Relaxed surfaces of BaBeSi2S6 (I4/mcm)

Miller indices refer to the conventional cell with roughly a = 7.7 Å, c = 16.1 Å. A slab's termination, or an adsorbate's site, needn't be the most stable one. Unless it was free, the lattice is the bulk crystal's, which may come from another functional.

A (100) slab (6 Ba, 6 Be, 36 S and 12 Si atoms), relaxed in r2SCAN+rVV10:
60
Lattice="7.6663 0 0 0 16.5699 0 0 0 25.7613" pbc="T T F"
S 1.028 0 7.883
S 6.468 2.787 7.901
S 1.198 5.498 7.901
S 6.639 8.285 7.883
S 1.198 11.072 7.901
S 6.468 13.783 7.901
Si 7.57 1.412 9.045
Be 0 4.142 8.999
Si 0.097 6.873 9.045
Si 0.097 9.697 9.045
Be 0 12.427 8.999
Si 7.57 15.158 9.045
Ba 3.833 4.142 9.122
Ba 3.833 12.427 9.122
S 6.463 0 10.22
S 1.136 2.74 10.173
S 6.531 5.545 10.173
S 1.203 8.285 10.22
S 6.531 11.025 10.173
S 1.136 13.83 10.173
S 2.678 0 11.741
S 4.979 2.763 11.736
S 2.687 5.522 11.736
S 4.988 8.285 11.741
S 2.687 11.048 11.736
S 4.979 13.807 11.736
Si 3.833 1.39 12.881
Ba 0 4.142 12.881
Be 3.833 4.142 12.881
Si 3.833 6.895 12.881
Si 3.833 9.675 12.881
Ba 0 12.427 12.881
Be 3.833 12.427 12.881
Si 3.833 15.18 12.881
S 4.988 0 14.02
S 2.687 2.763 14.025
S 4.979 5.522 14.025
S 2.678 8.285 14.02
S 4.979 11.048 14.025
S 2.687 13.807 14.025
S 1.203 0 15.542
S 6.463 8.285 15.542
S 6.531 2.74 15.588
S 1.136 5.545 15.588
S 1.136 11.025 15.588
S 6.531 13.83 15.588
Ba 3.833 4.142 16.639
Ba 3.833 12.427 16.639
Si 0.097 1.412 16.716
Si 7.57 6.873 16.716
Si 7.57 9.697 16.716
Si 0.097 15.158 16.716
Be 0 4.142 16.763
Be 0 12.427 16.763
S 6.639 0 17.878
S 1.198 2.787 17.86
S 6.468 5.498 17.86
S 1.028 8.285 17.878
S 6.468 11.072 17.86
S 1.198 13.783 17.86

A (112) slab (6 Ba, 6 Be, 36 S and 12 Si atoms), relaxed in r2SCAN+rVV10:
60
Lattice="9.9008 0 0 0 10.8418 0 0 0 29.4085" pbc="T T F"
Be 1.907 2.71 8.333
S 9.876 2.71 8.438
S 3.145 1.085 8.633
S 3.145 4.336 8.633
S 6.33 2.71 8.811
Si 4.257 2.71 9.387
S 2.099 8.131 9.628
Ba 0.438 0.184 10.028
Ba 0.438 5.237 10.028
Si 4.032 8.131 10.081
S 8.541 8.131 10.258
S 5.291 6.504 10.365
S 5.291 9.759 10.365
Si 6.594 2.71 10.919
Si 6.591 8.131 11.015
S 4.555 2.71 11.525
S 7.742 1.088 11.688
S 7.742 4.333 11.688
S 1.052 2.71 11.853
Be 8.912 2.71 12.437
Be 8.932 8.131 12.387
S 0.183 6.51 13.116
S 6.899 8.131 13.09
S 0.183 9.753 13.116
S 3.38 8.131 13.38
Si 1.313 2.71 13.948
Si 1.299 8.131 13.893
S 9.179 2.71 14.559
Ba 7.431 0.04 14.704
S 2.481 1.087 14.704
S 2.481 4.333 14.704
Ba 7.431 5.381 14.704
S 5.683 2.71 14.85
Si 3.649 2.71 15.461
Si 3.662 8.131 15.516
S 1.581 8.131 16.029
S 4.778 6.51 16.293
S 7.963 8.131 16.319
S 4.778 9.753 16.293
Be 5.951 2.71 16.972
Be 5.931 8.131 17.022
S 3.91 2.71 17.555
S 7.12 1.088 17.72
S 7.12 4.333 17.72
S 0.407 2.71 17.883
Si 8.271 8.131 18.394
Si 8.268 2.71 18.489
S 9.571 6.504 19.043
S 9.571 9.759 19.043
S 6.321 8.131 19.151
Si 0.929 8.131 19.327
Ba 4.524 0.184 19.38
Ba 4.524 5.237 19.38
S 2.862 8.131 19.781
Si 0.705 2.71 20.022
S 8.533 2.71 20.597
S 1.817 1.085 20.775
S 1.817 4.336 20.775
S 4.987 2.71 20.97
Be 3.054 2.71 21.076

A (102) slab (8 Ba, 8 Be, 48 S and 16 Si atoms), relaxed in r2SCAN+rVV10:
80
Lattice="7.6663 0 0 0 22.5754 0 0 0 26.3067" pbc="T T F"
S 4.8 3.106 7.577
S 2.867 14.394 7.577
S 5.207 6.653 8.257
S 2.459 17.941 8.257
Si 4.326 4.775 8.51
Si 3.34 16.063 8.51
S 6.544 9.986 8.773
S 1.122 21.274 8.773
Ba 3.637 0.4 9.013
S 1.081 2.247 8.97
Ba 4.029 11.688 9.013
S 6.585 13.535 8.97
Be 0.294 0.369 9.232
Be 7.373 11.656 9.232
S 2.842 5.175 9.92
S 2.784 8.798 9.898
S 4.824 16.463 9.92
S 4.883 20.086 9.898
Si 3.942 7.054 9.977
Si 3.724 18.342 9.977
S 6.465 0.682 10.662
Si 7.638 2.465 10.74
S 1.201 11.969 10.662
Si 0.028 13.752 10.74
S 6.539 4.294 10.879
S 1.127 15.582 10.879
Ba 7.654 9.079 11.519
Ba 0.012 20.367 11.519
S 4.997 7.297 11.772
Be 3.852 9.099 11.768
S 2.669 18.585 11.772
Be 3.814 20.387 11.768
S 4.99 10.89 11.883
S 2.677 22.178 11.883
S 1.106 2.681 12.551
S 6.56 13.969 12.551
Si 0.021 4.515 12.684
Si 7.645 15.803 12.684
S 1.19 6.28 12.81
S 6.477 17.568 12.81
S 2.644 9.36 13.497
S 5.023 20.647 13.497
Si 3.812 11.124 13.623
Si 3.854 22.412 13.623
S 4.939 1.671 13.756
S 2.727 12.959 13.756
S 6.51 4.75 14.424
S 1.156 16.038 14.424
Be 7.647 6.54 14.539
S 6.502 8.343 14.535
Be 0.019 17.828 14.539
S 1.164 19.63 14.535
Ba 3.845 6.561 14.788
Ba 3.821 17.848 14.788
S 2.706 0.058 15.428
S 4.961 11.345 15.428
Si 3.805 1.887 15.567
S 2.632 3.67 15.645
Si 3.862 13.175 15.567
S 5.034 14.958 15.645
Si 7.557 8.586 16.33
Si 0.109 19.873 16.33
S 1.05 6.842 16.409
S 0.991 10.464 16.387
S 6.617 18.129 16.409
S 6.675 21.752 16.387
Be 4.127 3.983 17.074
Be 3.54 15.271 17.074
S 4.914 2.105 17.336
Ba 7.47 3.952 17.294
S 2.752 13.393 17.336
Ba 0.196 15.24 17.294
S 4.955 5.654 17.534
S 2.711 16.942 17.534
Si 7.173 10.865 17.797
Si 0.493 22.152 17.797
S 6.292 8.987 18.05
S 1.374 20.274 18.05
S 0.967 1.246 18.73
S 6.7 12.534 18.73

A (213) slab (8 Ba, 8 Be, 48 S and 16 Si atoms), relaxed in r2SCAN+rVV10 with the first 28 atoms held:
80
Lattice="9.9008 0 0 2.968 16.8834 0 0 0 28.9158" pbc="T T F"
Be 8.915 0.173 12.269
Si 6.616 5.799 12.277
Ba 10.399 8.615 12.269
Si 4.281 11.431 12.262
Be 8.915 5.395 13.726
Si 6.616 11.02 13.734
Ba 10.399 13.837 13.726
Si 4.281 16.653 13.718
S 10.071 3.629 14.018
S 7.76 9.256 14.018
S 5.449 14.886 14.019
S 6.871 5.233 14.305
S 4.561 10.861 14.304
S 12.15 16.489 14.306
S 3.368 5.15 14.604
S 10.959 10.778 14.603
S 8.648 16.406 14.602
S 2.481 1.125 14.889
S 10.071 6.755 14.89
S 7.76 12.383 14.89
Ba 7.431 2.175 15.182
Si 1.313 4.991 15.175
Be 8.915 10.616 15.182
Si 6.616 16.242 15.19
Si 3.648 4.58 16.646
Ba 7.431 7.396 16.639
Si 11.214 10.212 16.631
Be 8.915 15.838 16.639
S 6.121 16.484 8.218
Be 1.925 1.26 8.316
S 9.891 1.243 8.422
S 6.336 1.17 8.769
S 3.154 2.755 9.011
Si 4.274 0.996 9.343
Ba 3.423 15.349 9.375
Ba 10.373 3.244 10.665
Si 6.619 0.607 10.804
S 2.154 6.138 10.867
S 3.15 10.051 11.135
S 10.716 15.717 11.094
S 5.346 4.393 11.199
Si 4.08 6.029 11.338
Be 11.745 11.628 11.34
S 4.58 0.462 11.404
S 9.847 11.557 11.507
S 8.595 5.961 11.622
S 1.069 0.355 11.704
S 6.333 11.572 11.692
S 3.13 13.188 11.92
S 7.765 1.963 11.978
S 5.32 7.535 12.058
S 4.75 2.796 16.943
S 2.604 8.463 16.868
S 10.075 14.064 16.921
S 1.587 4.459 17.211
S 6.867 15.694 17.206
S 9.228 10.033 17.282
S 7.965 4.376 17.428
S 3.363 15.567 17.508
Si 3.847 9.964 17.587
S 2.583 11.599 17.741
S 7.112 0.31 17.783
S 4.781 5.93 17.798
S 5.79 9.859 18
Be 5.899 4.169 18.118
Si 11.224 15.423 18.096
Ba 7.469 12.792 18.261
Si 8.235 3.707 19.42
S 9.561 1.986 19.533
Ba 4.503 0.797 19.642
Si 3.661 15.011 19.575
S 4.778 13.244 19.864
S 6.295 3.56 20.116
S 11.487 14.854 20.125
Si 0.927 3.448 20.313
S 9.532 5.074 20.516
S 7.944 14.778 20.465
Be 6.015 14.743 20.581
S 4.767 16.375 20.734
S 2.836 3.416 20.773

A (213) slab (12 Ba, 12 Be, 72 S and 24 Si atoms), relaxed in r2SCAN+rVV10 with the first 28 atoms held:
120
Lattice="9.9008 0 0 2.968 16.8834 0 0 0 34.7416" pbc="T T F"
Ba 7.431 2.175 15.182
Si 1.313 4.991 15.175
Be 8.915 10.616 15.182
Si 6.616 16.242 15.19
Si 3.648 4.58 16.646
Ba 7.431 7.396 16.639
Si 11.214 10.212 16.631
Be 8.915 15.838 16.639
S 4.791 2.816 16.931
S 2.481 8.446 16.932
S 10.071 14.072 16.931
S 1.593 4.421 17.217
S 9.182 10.048 17.219
S 6.871 15.676 17.218
S 7.991 4.338 17.516
S 5.68 9.966 17.515
S 3.368 15.593 17.517
S 7.103 0.315 17.803
S 4.791 5.942 17.803
S 2.481 11.568 17.802
Be 5.947 4.176 18.095
Si 3.648 9.802 18.103
Ba 7.431 12.618 18.095
Si 11.214 15.434 18.088
Si 8.246 3.772 19.544
Ba 4.463 0.956 19.552
Be 5.947 9.398 19.552
Si 3.648 15.023 19.559
S 6.136 16.569 8.196
Be 1.93 1.336 8.324
S 9.897 1.301 8.446
S 6.342 1.263 8.778
S 3.153 2.828 9.033
Si 4.28 1.071 9.342
Ba 3.467 15.413 9.39
Ba 10.373 3.305 10.683
Si 6.621 0.662 10.8
S 2.134 6.196 10.975
S 3.185 10.09 11.025
S 10.726 15.774 11.066
Be 11.811 11.694 11.205
S 5.32 4.419 11.264
S 9.899 11.659 11.308
S 4.581 0.495 11.395
Si 4.062 6.061 11.434
S 8.572 6.006 11.633
S 6.391 11.595 11.647
S 1.064 0.396 11.77
S 3.178 13.219 11.852
S 7.76 2 12.001
S 5.318 7.546 12.163
Ba 10.379 8.813 12.232
Si 4.324 11.442 12.174
Be 8.902 0.213 12.287
Si 6.617 5.8 12.349
Ba 10.309 13.76 13.554
Be 8.95 5.414 13.696
Si 6.624 11.045 13.703
Si 4.246 16.651 13.781
S 10.087 3.653 13.968
S 7.742 9.261 14.012
S 5.428 14.888 14.039
S 4.563 10.912 14.241
S 6.903 5.229 14.342
S 12.105 16.459 14.309
S 3.366 5.148 14.596
S 10.962 10.788 14.617
S 8.641 16.403 14.601
S 10.092 6.768 14.842
S 7.753 12.381 14.897
S 2.45 1.116 14.954
S 9.418 2.008 19.81
S 7.107 7.641 19.852
S 4.776 13.246 19.872
S 6.213 3.607 20.121
S 3.901 9.224 20.125
S 11.497 14.861 20.136
S 2.722 3.517 20.383
S 7.961 14.777 20.4
S 10.315 9.158 20.461
S 9.424 5.133 20.687
S 7.097 10.759 20.737
S 4.774 16.356 20.765
Si 0.692 3.362 20.985
Ba 4.442 6.159 21.027
Si 8.26 8.993 21.015
Be 5.916 14.608 21.04
Be 2.983 2.943 22.44
Ba 4.364 11.342 22.426
Si 8.234 14.216 22.401
Si 10.642 8.592 22.52
S 9.543 12.479 22.612
S 4.142 1.168 22.717
S 1.818 6.791 22.804
S 0.942 2.804 22.999
S 8.56 8.454 23.059
S 6.272 14.011 23.099
S 7.335 2.666 23.311
S 5.018 8.361 23.271
Si 10.778 13.983 23.339
S 9.508 15.615 23.488
S 4.147 4.286 23.596
S 1.839 9.917 23.721
S 2.813 13.873 23.776
Si 5.297 2.521 23.899
Be 2.971 8.148 23.992
Ba 4.519 16.776 24.098
S 6.64 5.97 25.34
Si 5.308 7.687 25.255
Si 7.632 2.108 25.38
Ba 1.545 4.788 25.464
S 8.749 0.34 25.664
S 5.556 1.942 25.924
S 3.378 7.518 25.977
Si 7.907 7.434 26.118
S 2.012 1.881 26.286
Be 9.982 1.842 26.392
S 6.605 9.05 26.353
S 8.734 3.469 26.543
S 9.81 7.393 26.605

A (314) slab (10 Ba, 10 Be, 60 S and 20 Si atoms), relaxed in r2SCAN+rVV10:
100
Lattice="9.9008 0 0 -3.9648 23.5049 0 0 0 26.2616" pbc="T T F"
S -0.799 22.378 8.035
S 1.134 19.262 8.143
S 4.706 18.376 8.185
Be 1.918 0.49 8.335
S -0.019 0.404 8.427
S 7.508 6.487 8.437
S 0.705 4.656 8.57
S 6.336 0.358 8.829
Si 2.752 18.458 8.862
Si -0.501 6.243 9.013
Ba -3.479 21.079 9.023
S 3.132 1.89 9.226
Si 4.261 0.113 9.342
S 3.949 6.007 9.289
S -1.494 10.311 9.35
S 5.164 11.77 9.467
Si 7.109 11.868 9.838
Be 1.943 5.794 9.865
S 0.729 7.617 9.955
S 1.693 11.731 10.038
Be 4.959 17.517 10.084
Ba 5.774 8.34 10.154
S 6.098 15.719 10.152
S 2.883 17.286 10.63
Si -0.229 11.463 10.742
Ba 0.374 2.256 10.798
S -1.565 13.207 10.824
S 3.791 21.27 10.846
Si 2.627 23.073 10.78
Ba 3.49 14.207 11.05
S -0.661 17.127 10.966
Si 4.219 5.107 11.171
S 5.492 3.397 11.271
S 0.59 22.817 11.331
Si -2.738 16.924 11.495
S 6.073 18.709 11.482
S -2.91 22.688 11.698
S 2.218 4.847 11.777
Be 2.033 10.824 11.941
S 3.185 9.066 11.97
S 7.747 0.724 12.139
S 8.651 4.897 12.069
Be 4.938 22.47 12.204
Si 6.633 4.583 12.625
S 5.362 6.348 12.574
S -0.003 10.52 12.59
S 6.35 10.437 12.779
S 0.812 14.505 12.916
Si -0.319 16.307 12.89
Ba 0.682 7.254 13.106
Ba 3.283 19.249 13.156
S 3.153 11.998 13.346
Si 4.284 10.196 13.372
S -2.385 16.066 13.482
Si -2.668 21.92 13.637
S 3.968 15.983 13.672
S -1.397 20.156 13.687
S 0.183 2.274 14.123
Be 8.928 4.034 14.058
S 5.215 21.606 14.192
Be 1.932 15.68 14.32
S 0.78 17.437 14.292
S 1.747 21.656 14.485
S 6.875 3.816 14.564
S 7.792 7.795 14.779
Si 6.703 9.579 14.767
S 3.375 3.686 14.93
S -1.527 23.106 14.991
Si -0.254 21.396 15.091
Ba 0.475 12.296 15.212
S 4.626 9.376 15.296
S 0.173 5.233 15.416
S 5.53 13.296 15.437
Ba 7.555 0.742 15.464
Si 1.337 3.43 15.482
Si 4.194 15.04 15.52
S 1.082 9.217 15.631
S 7.768 10.785 16.109
Ba -1.809 18.163 16.107
Be -0.994 8.986 16.178
S 2.272 14.772 16.224
S 3.235 18.886 16.306
Si 6.756 14.635 16.423
Be 2.022 20.709 16.396
S -1.199 14.733 16.795
Si 3.669 2.885 16.919
S 5.459 16.193 16.912
S 4.797 1.108 17.035
S 0.016 20.496 16.972
Ba 7.443 5.424 17.238
Si 4.466 20.26 17.248
S 1.594 2.641 17.432
Si 1.213 8.045 17.4
S 3.26 21.847 17.691
S 7.948 2.594 17.835
S 6.358 20.016 17.825
Be 6.012 2.508 17.926
S 2.831 7.241 18.118
S -0.741 8.127 18.077
S 4.764 4.125 18.227

A (301) slab (10 Ba, 10 Be, 60 S and 20 Si atoms), relaxed in r2SCAN+rVV10 with the first 45 atoms held:
100
Lattice="7.6663 0 0 -3.8331 25.1487 0 0 0 29.8526" pbc="T T F"
Si 3.833 9.567 12.193
S 2.686 2.554 12.273
S -2.686 19.28 12.53
Ba 0 12.282 12.612
Be 3.833 12.282 12.612
S 4.981 5.284 12.694
Si 3.833 14.997 13.031
S 2.686 22.01 12.951
S 2.687 8.013 13.113
S -2.687 24.739 13.374
S 4.981 10.742 13.536
Si 3.833 17.755 13.456
S 6.519 2.32 13.793
Ba 0 20.47 13.875
Be 3.833 20.47 13.875
S 2.686 13.472 13.957
S 1.148 5.05 14.214
Si 3.833 23.185 14.293
S 4.979 16.202 14.376
S -1.146 7.779 14.636
Si 0 0.795 14.719
S 2.686 18.931 14.798
Be 0 3.51 15.138
Ba 3.833 3.51 15.138
S 1.148 10.508 15.056
S -2.686 21.66 15.219
S -1.148 13.238 15.477
Si 0 6.225 15.556
S 2.687 24.39 15.639
S 1.146 15.967 15.899
Si 0 8.983 15.982
S 1.148 1.97 16.061
S -1.148 18.696 16.318
Be 0 11.698 16.4
Ba 3.833 11.698 16.4
S 6.519 4.7 16.482
S 1.148 21.426 16.739
Si 0 14.413 16.819
S 1.146 7.429 16.902
Si 0 17.171 17.244
S -1.146 24.155 17.162
S -1.148 10.158 17.324
S 4.981 1.736 17.581
Be 0 19.886 17.663
Ba 3.833 19.886 17.663
S -1.112 14.431 7.894
S 1.123 17.222 8.26
S -1.17 19.909 8.734
Ba 4.097 12.759 9.009
Be -0.275 13.034 9.163
Si 0.048 15.632 9.192
S 1.212 22.608 9.159
S 2.791 0.192 9.589
Si -0.034 18.4 9.647
S -1.053 11.382 9.758
S 5.029 2.923 10.024
Be 0.023 21.092 10.029
S 1.25 14.098 10.077
Ba 3.856 21.075 10.168
S 2.665 5.613 10.415
Si 0.098 23.771 10.509
S -1.083 16.788 10.592
S 4.953 8.342 10.839
Si 3.916 1.404 10.956
S 1.173 19.538 10.975
Be 3.838 4.099 11.311
S 2.686 11.087 11.263
Ba 0.004 4.092 11.423
S -1.122 22.273 11.41
S 5.009 13.834 11.726
Si 3.786 6.784 11.75
S 1.189 24.98 11.901
S 2.685 16.553 12.112
S 1.142 12.88 17.759
S 2.711 4.485 18.047
Si -0.039 22.577 18.09
S -1.15 15.607 18.162
S 5.062 7.192 18.434
Si 3.793 0.222 18.519
S 1.128 18.335 18.575
Ba 0.019 2.898 18.853
S 2.725 9.881 18.886
Be 3.856 2.913 18.981
S -1.145 21.066 19.008
S 5.032 12.592 19.256
Si 3.951 5.607 19.366
S 2.807 15.366 19.437
S 1.119 23.811 19.426
Si 3.948 8.39 19.81
S 2.681 1.401 19.863
Ba 0.031 11.036 20.1
Be 3.86 11.076 20.243
S 5.06 4.081 20.28
S 4.784 18.357 20.37
Si 3.802 13.762 20.511
Si 4.24 16.473 20.479
S 2.824 6.824 20.739
S 5.033 9.591 21.16
S 2.659 12.335 21.503
S 5.005 15.039 21.794

A (103) slab (6 Ba, 6 Be, 36 S and 12 Si atoms), relaxed in r2SCAN+rVV10:
60
Lattice="7.6663 0 0 -3.8331 14.1731 0 0 0 27.9043" pbc="T T F"
S 0.518 1.039 7.169
S 0.864 10.177 7.514
S 4.944 5.63 7.862
Ba -0.228 7.242 8.404
Si 0.189 2.414 8.499
Be 4.101 7.163 8.647
S 1.104 4.276 8.751
S 4.867 9.067 8.798
Si 0.383 11.625 8.755
S 1.252 13.52 8.851
S 2.602 7.154 10.107
S 6.571 2.362 10.159
S -1.045 11.715 10.279
Ba 3.893 4.183 10.356
Be 0.003 4.17 10.583
Si 3.751 8.888 10.564
Si 0.04 13.56 10.644
S 2.712 1.108 10.963
S -1.153 5.869 11.074
S 2.605 10.618 11.103
S 1.213 4.055 12.334
S 4.887 8.732 12.385
S 1.187 13.488 12.411
Be 3.857 1.061 12.794
Si 0.03 5.751 12.826
Ba 0.039 1.091 12.87
Si 3.773 10.473 12.896
S 4.987 2.801 13.199
S 1.107 7.544 13.273
S -2.731 12.211 13.307
S 2.731 0.941 14.597
S -1.107 5.609 14.631
S 2.679 10.351 14.705
Si 3.893 2.679 15.008
Ba -0.039 12.061 15.035
Si -0.03 7.401 15.079
Be 3.809 12.091 15.11
S 2.779 4.42 15.519
S 2.646 13.837 15.494
S -1.213 9.097 15.57
S 5.061 2.534 16.801
S 1.153 7.283 16.83
S -2.712 12.044 16.942
Si 3.915 4.264 17.34
Be -0.003 8.982 17.322
Si 3.793 13.765 17.261
Ba 3.773 8.969 17.549
S 1.045 1.437 17.625
S 1.096 10.79 17.746
S 5.064 5.998 17.797
Si -0.383 1.527 19.149
S 2.799 4.085 19.107
S 2.581 13.805 19.053
S -1.104 8.876 19.153
Be 3.565 5.989 19.257
Si -0.189 10.738 19.405
Ba 0.228 5.91 19.5
S 2.722 7.522 20.042
S 6.802 2.975 20.391
S -0.518 12.113 20.736

A (110) slab (4 Ba, 4 Be, 24 S and 8 Si atoms), relaxed in r2SCAN+rVV10:
40
Lattice="9.9008 0 0 -3.9648 9.0723 0 0 0 26.6418" pbc="T T F"
Ba 6.434 2.268 8.34
S 3.826 0.751 8.947
S -0.858 3.785 8.947
S 4.452 6.804 9.046
S 0.619 0.905 10.541
S 2.349 3.631 10.541
S -2.227 6.668 10.545
S 1.23 6.941 10.545
Si 2.675 1.516 10.552
Si 0.293 3.02 10.552
Be -1.951 4.586 10.592
Be 0.955 9.022 10.592
S 7.005 0.558 10.709
S 5.864 3.978 10.709
Si 5.67 6.108 10.675
Si 3.234 7.5 10.675
S 3.787 0.767 12.2
S -0.819 3.769 12.2
S 4.452 6.804 12.287
Ba -0.498 6.804 13.239
Ba 6.434 2.268 13.403
S 1.484 2.268 14.355
S 6.755 5.304 14.442
S 2.149 8.305 14.442
S 0.072 5.094 15.933
S -1.069 8.514 15.933
Be 4.981 0.05 16.05
Si 2.702 1.572 15.966
Si 0.266 2.964 15.966
Be 7.887 4.486 16.05
S 4.706 2.131 16.096
S 8.163 2.405 16.096
S 3.587 5.441 16.101
Si 5.643 6.052 16.089
Si 3.261 7.556 16.089
S 5.317 8.167 16.101
S 1.484 2.268 17.596
S 6.794 5.287 17.695
S 2.11 8.321 17.695
Ba -0.498 6.804 18.301

A (101) slab (4 Ba, 4 Be, 24 S and 8 Si atoms), relaxed in r2SCAN+rVV10 with the first 15 atoms held:
40
Lattice="7.6663 0 0 -3.8331 9.1287 0 0 0 29.4776" pbc="T T F"
S 4.981 4.531 12.301
S 6.519 1.378 12.537
Si 3.833 8.786 13.005
S 2.687 7.038 13.459
S 1.148 3.885 13.697
Be 0 2.15 14.158
Ba 3.833 2.15 14.158
S 1.148 0.415 14.62
S -1.146 6.391 14.858
Si 0 4.643 15.312
S -1.148 2.922 15.78
S 1.148 8.898 16.016
Si 0 7.176 16.484
S 1.146 5.428 16.938
S 2.686 2.276 17.176
S 2.591 0.406 8.083
S -1.024 5.947 8.491
Si -0.499 7.791 8.943
S 4.996 2.867 9.085
Si 3.824 1.263 9.667
S 2.711 5.469 10.162
S 0.946 8.524 10.256
Be 3.842 3.766 10.644
Ba -0.021 3.865 10.705
S 2.617 2.064 11.196
S -2.731 7.978 11.357
Si 3.78 6.215 11.799
Be 3.824 0.545 17.628
Ba 0.009 0.605 17.765
S -1.186 7.933 18.059
S 4.904 4.782 18.39
Si 3.767 3.026 18.827
S 4.932 1.32 19.301
S 2.6 7.267 19.601
Si 3.766 5.529 20.039
S 2.61 3.785 20.465
S 1.076 0.615 20.733
Be 4.106 8.002 20.818
Ba -0.259 8.15 20.954
S 4.916 6.293 21.641

A (305) slab (12 Ba, 12 Be, 72 S and 24 Si atoms), relaxed in r2SCAN+rVV10 with the first 46 atoms held:
120
Lattice="7.6663 0 0 -3.8331 31.3861 0 0 0 28.7452" pbc="T T F"
S 1.148 17.256 12.077
Ba 0 25.765 12.349
Be 3.833 25.765 12.349
S 2.686 27.559 12.284
S 2.686 23.971 12.414
S 4.981 2.887 12.621
Si 3.833 1.105 12.695
S 1.146 30.686 12.751
Si 0 7.797 13.015
S -1.146 9.601 12.959
S 6.519 6.014 13.089
S 4.981 16.317 13.295
S 4.981 12.728 13.426
Ba 0 14.523 13.361
Be 3.833 14.523 13.361
S -1.148 23.031 13.632
Si 0 21.249 13.707
S -1.146 19.444 13.762
Si 3.833 27.94 14.026
S -2.687 29.745 13.971
S -2.686 26.158 14.101
S 2.686 5.075 14.307
S 2.686 1.486 14.438
Ba 0 3.28 14.373
Be 3.833 3.28 14.373
S 1.148 11.789 14.644
Si 0 10.007 14.719
S 1.146 8.202 14.774
Si 3.833 16.698 15.038
S 2.687 18.503 14.983
S 2.686 14.916 15.113
S 1.148 25.219 15.319
S 1.148 21.63 15.45
Be 0 23.424 15.384
Ba 3.833 23.424 15.384
S 6.519 0.547 15.656
Si 3.833 30.15 15.731
S 2.687 28.346 15.786
S 4.979 7.261 15.995
S 4.981 3.673 16.125
Si 3.833 5.456 16.05
S -1.148 13.976 16.331
Be 0 12.182 16.396
Ba 3.833 12.182 16.396
S -1.148 10.388 16.462
S 4.981 20.691 16.668
S -2.879 30.633 7.703
S 1.37 2.836 8.062
S 2.738 9.755 8.198
S 2.747 6.185 8.343
Ba 0.26 7.823 8.435
Si 0.5 0.985 8.505
Be 3.553 7.914 8.617
S 2.926 19.421 8.677
S 2.56 23.02 8.994
S 1.105 29.88 9.234
Si 3.419 21.166 9.444
S 1.142 26.314 9.424
Ba 3.657 28.024 9.371
S 6.611 5.117 9.545
Si 0.127 3.395 9.748
Be 0.323 28.023 9.691
S 6.702 1.519 9.895
S 5.077 8.376 9.942
Si 3.898 10.179 9.924
S 5.035 11.975 9.879
S -1.118 18.654 10.236
S -1.162 15.088 10.435
Ba 3.986 16.8 10.392
S -2.693 25.31 10.54
Be -0.347 16.797 10.702
Si 3.796 23.58 10.687
S 4.879 21.697 10.836
S 2.696 0.692 10.928
Si -0.001 30.261 10.975
S -1.187 28.493 11.058
Ba 3.853 5.629 11.231
S 1.179 7.385 11.307
Be 0.037 5.594 11.372
S 1.223 3.82 11.486
S 2.695 14.11 11.587
S 2.779 10.527 11.705
Si 3.888 12.369 11.657
S 1.13 20.85 11.931
Si -0.013 19.036 11.978
S 4.965 17.101 16.815
Si 3.819 18.908 16.766
S -1.042 27.461 16.947
Si 0.043 25.572 17.059
S -1.145 23.856 17.189
S 1.22 2.688 17.287
Ba 3.842 0.802 17.357
Be -0.007 0.904 17.443
S -2.745 30.508 17.499
S 2.642 9.452 17.677
S 2.701 5.862 17.819
Si 3.828 7.685 17.771
S 1.044 16.248 17.915
Be 3.48 21.158 18.038
Si -0.04 14.361 18.06
S 1.139 12.636 18.208
S 2.65 22.866 18.292
Ba 0.149 21.106 18.353
Si 0.418 27.95 18.354
S 2.721 19.3 18.512
S 6.696 5.106 18.728
S 1.287 26.095 18.757
Si -0.006 3.161 18.937
Be 4.149 9.928 19.048
S 0.935 29.68 19.14
S 6.501 1.458 19.157
S 4.97 11.637 19.314
Si -0.416 16.773 19.308
Ba -0.179 9.921 19.378
S 4.929 8.075 19.513
S -1.278 14.922 19.753
S -0.908 18.52 20.073
Si 0.457 5.583 20.172
S 1.205 3.703 20.673
S 0.956 7.305 20.987
